Relaxed point defects in MgCd3Te4 (Pmn21)

Each is one defect in a periodic cell, named by the atoms that it adds and removes. Nearby atoms may have rearranged, and its site needn't be the most stable one. Unless it was free, the lattice is the bulk crystal's, which may come from another functional.

One interstitial H atom (Cd12HMg4Te16, net moment 1 μB), relaxed in r2SCAN with the lattice free:
33
Lattice="0.0002 8.134 7.6248 0.0041 -8.0456 7.5317 9.2421 -0.0463 -7.5756" pbc="T T T"
Te 9.2 -1.279 -4.771
Cd 9.19 1.381 -3.798
Te 9.197 1.29 -0.954
Te 6.968 -2.69 -0.9
Te 4.612 1.352 -0.933
Cd 6.928 -5.389 -0.011
Cd 4.623 -1.348 0.015
Cd 6.936 2.698 0.037
Mg 9.229 -1.331 0.067
Te 6.842 -5.366 2.836
Te 9.196 -1.435 2.868
Te 4.668 -1.202 2.855
Te 2.328 2.715 2.888
Te 6.964 2.723 2.886
Te 4.666 6.69 2.964
H 2.311 -4.131 3.306
Mg 4.704 -6.867 3.808
Cd 6.86 -2.706 3.84
Mg 4.657 1.424 3.777
Cd 2.309 -2.378 3.9
Cd 9.148 1.219 3.866
Cd 2.305 5.388 3.877
Cd 7.005 5.386 3.883
Te 0.01 -6.727 6.646
Te 4.67 1.363 6.577
Te 2.29 -2.578 6.74
Te 6.949 -2.648 6.679
Te 2.289 5.412 6.739
Cd 2.314 2.666 7.469
Cd 2.313 -5.305 7.559
Mg 0 6.784 7.634
Cd 4.642 -1.282 7.655
Te 2.335 2.127 10.259
